Relaxed structures from a DFT study of these cases:
- solid Ir(C5Me5)(C6H6); molecular crystal, 4 formula units per primitive cell
- gaseous Ir(C5Me5)(C6H6); 4 formula units per primitive cell

They can include metastable forms, forms that only their symmetry keeps from distorting, and reference structures, such as a clean host or a free molecule. Many lattices were held, and may come from another functional.

The crystal (IrC16H21), relaxed in rev-vdW-DF2 with the lattice free:
{"group": "P-1", "cell": {"a": 8.344, "b": 11.328, "c": 14.629, "alpha": 88.19, "beta": 88.73, "gamma": 79.78}, "sites": [["C", "2i", 0.0049, 0.7632, 0.5621], ["C", "2i", 0.0513, 0.2926, 0.2843], ["C", "2i", 0.0734, 0.6398, 0.5369], ["C", "2i", 0.0764, 0.5559, 0.118], ["C", "2i", 0.0966, 0.7119, 0.9359], ["C", "2i", 0.1061, 0.222, 0.3567], ["C", "2i", 0.1094, 0.6293, 0.7003], ["C", "2i", 0.1246, 0.6768, 0.1117], ["C", "2i", 0.1316, 0.5649, 0.614], ["C", "2i", 0.134, 0.7175, 0.2867], ["C", "2i", 0.1385, 0.7453, 0.0291], ["C", "2i", 0.1567, 0.7481, 0.1875], ["C", "2i", 0.1856, 0.8571, 0.0524], ["C", "2i", 0.1917, 0.8614, 0.1517], ["C", "2i", 0.2075, 0.9562, 0.9854], ["C", "2i", 0.214, 0.9666, 0.2064], ["C", "2i", 0.2873, 0.2145, 0.8618], ["C", "2i", 0.2897, 0.963, 0.4924], ["C", "2i", 0.2959, 0.96, 0.7118], ["C", "2i", 0.3018, 0.2941, 0.7935], ["C", "2i", 0.3518, 0.435, 0.4007], ["C", "2i", 0.3703, 0.8601, 0.6515], ["C", "2i", 0.3736, 0.8623, 0.5521], ["C", "2i", 0.3951, 0.2214, 0.9403], ["C", "2i", 0.3988, 0.3422, 0.9732], ["C", "2i", 0.4145, 0.4268, 0.9004], ["C", "2i", 0.4223, 0.373, 0.8099], ["C", "2i", 0.4632, 0.2702, 0.5746], ["C", "2i", 0.465, 0.3171, 0.3997], ["C", "2i", 0.4668, 0.7463, 0.6806], ["C", "2i", 0.4804, 0.7554, 0.5214], ["C", "2i", 0.4945, 0.2906, 0.2221], ["H", "2i", 0.0155, 0.7666, 0.312], ["H", "2i", 0.0202, 0.1715, 0.4949], ["H", "2i", 0.0375, 0.2727, 0.0711], ["H", "2i", 0.0577, 0.4351, 0.8801], ["H", "2i", 0.0853, 0.6087, 0.4669], ["H", "2i", 0.0964, 0.0237, 0.2245], ["H", "2i", 0.104, 0.9765, 0.9385], ["H", "2i", 0.1216, 0.3001, 0.2211], ["H", "2i", 0.1225, 0.5058, 0.1806], ["H", "2i", 0.1236, 0.5017, 0.0589], ["H", "2i", 0.1335, 0.6211, 0.2979], ["H", "2i", 0.1418, 0.6165, 0.9228], ["H", "2i", 0.1448, 0.7658, 0.8815], ["H", "2i", 0.1711, 0.5819, 0.7597], ["H", "2i", 0.179, 0.0098, 0.5267], ["H", "2i", 0.1885, 0.0158, 0.6802], ["H", "2i", 0.1912, 0.4715, 0.6076], ["H", "2i", 0.1949, 0.157, 0.8648], ["H", "2i", 0.2146, 0.0393, 0.0209], ["H", "2i", 0.2228, 0.3091, 0.734], ["H", "2i", 0.2237, 0.4217, 0.4026], ["H", "2i", 0.2268, 0.1656, 0.3598], ["H", "2i", 0.2293, 0.742, 0.3294], ["H", "2i", 0.2526, 0.9304, 0.4274], ["H", "2i", 0.2554, 0.9254, 0.778], ["H", "2i", 0.2769, 0.9373, 0.2707], ["H", "2i", 0.2883, 0.0239, 0.1686], ["H", "2i", 0.3192, 0.9338, 0.9431], ["H", "2i", 0.3392, 0.2495, 0.5852], ["H", "2i", 0.3683, 0.0299, 0.4758], ["H", "2i", 0.3684, 0.49, 0.339], ["H", "2i", 0.3708, 0.4873, 0.4606], ["H", "2i", 0.3829, 0.02, 0.7264], ["H", "2i", 0.3964, 0.3654, 0.0451], ["H", "2i", 0.3982, 0.7314, 0.8233], ["H", "2i", 0.3994, 0.2435, 0.1972], ["H", "2i", 0.4077, 0.149, 0.9926], ["H", "2i", 0.4247, 0.5198, 0.9128], ["H", "2i", 0.4483, 0.3877, 0.2148], ["H", "2i", 0.4548, 0.4285, 0.7521], ["H", "2i", 0.4576, 0.3652, 0.5908], ["H", "2i", 0.4588, 0.7849, 0.3747], ["Ir", "2i", 0.2551, 0.7149, 0.6041], ["Ir", "2i", 0.3837, 0.7183, 0.1037]]}

A free molecule (16 C, 21 H and 1 Ir atoms), relaxed in rev-vdW-DF2:
38
pbc="F F F"
H 2.331 -0.472 -3.79
H 1.362 1.916 -3.807
H -1.007 -3.174 1.083
H -2.515 -2.239 1.155
H -1.596 -2.561 2.642
H -3.37 -0.132 1.14
H -2.939 1.589 1.049
H -2.943 0.757 2.619
H 1.975 -2.337 2.252
H 2.581 -1.874 0.643
H 1.228 -3.015 0.787
H -0.223 3.08 2.213
H -1.224 3.027 0.744
H 0.542 3.151 0.607
H 3.162 0.332 0.594
H 2.497 1.972 0.583
H 2.835 1.166 2.134
H 1.221 -2.062 -2.095
H -0.551 2.304 -2.127
H -1.329 -1.967 -2.43
H -2.312 0.455 -2.447
C 1.507 -0.136 -3.156
C 1.002 1.108 -3.165
C -1.498 -2.32 1.569
C -2.699 0.639 1.547
C 1.672 -2.104 1.216
C -0.273 2.689 1.182
C 2.46 1.006 1.106
C 0.762 -1.088 -2.293
C -0.2 1.283 -2.31
C -0.702 -1.073 -2.412
C -1.239 0.251 -2.421
C -0.723 -1.056 1.37
C -1.262 0.27 1.361
C 0.71 -0.959 1.19
C -0.165 1.197 1.174
C 1.075 0.444 1.114
Ir -0.151 -0.066 -0.62
